Relaxed crystal structures

Mg4VO5 (C2/m), relaxed in r2SCAN:
{"group": "C2/m", "cell": {"a": 9.944, "b": 2.965, "c": 8.987, "beta": 134.68}, "sites": [["V", "2a", 0, 0, 0], ["Mg", "4i", 0.4022, 0, 0.2011], ["Mg", "4i", 0.8008, 0, 0.3996], ["O", "2d", 0, 0.5, 0.5], ["O", "4i", 0.1026, 0, 0.3044], ["O", "4i", 0.7083, 0, 0.1044]]}

Mg5VO6 (C2/m), relaxed in r2SCAN:
{"group": "C2/m", "cell": {"a": 5.176, "b": 8.968, "c": 5.174, "beta": 109.47}, "sites": [["Mg", "2a", 0, 0, 0], ["Mg", "4g", 0, 0.3338, 0], ["Mg", "4h", 0, 0.1669, 0.5], ["V", "2d", 0, 0.5, 0.5], ["O", "4i", 0.2457, 0, 0.7547], ["O", "8j", 0.246, 0.1696, 0.2472]]}

Mg5VO6 (C2/m), relaxed in r2SCAN:
{"group": "C2/m", "cell": {"a": 13.039, "b": 2.969, "c": 5.99, "beta": 103.27}, "sites": [["V", "2a", 0, 0, 0], ["Mg", "2c", 0, 0, 0.5], ["Mg", "4i", 0.3336, 0, 0.1674], ["Mg", "4i", 0.3331, 0, 0.6659], ["O", "4i", 0.1689, 0, 0.0847], ["O", "4i", 0.1669, 0, 0.5832], ["O", "4i", 0.5, 0, 0.2589]]}
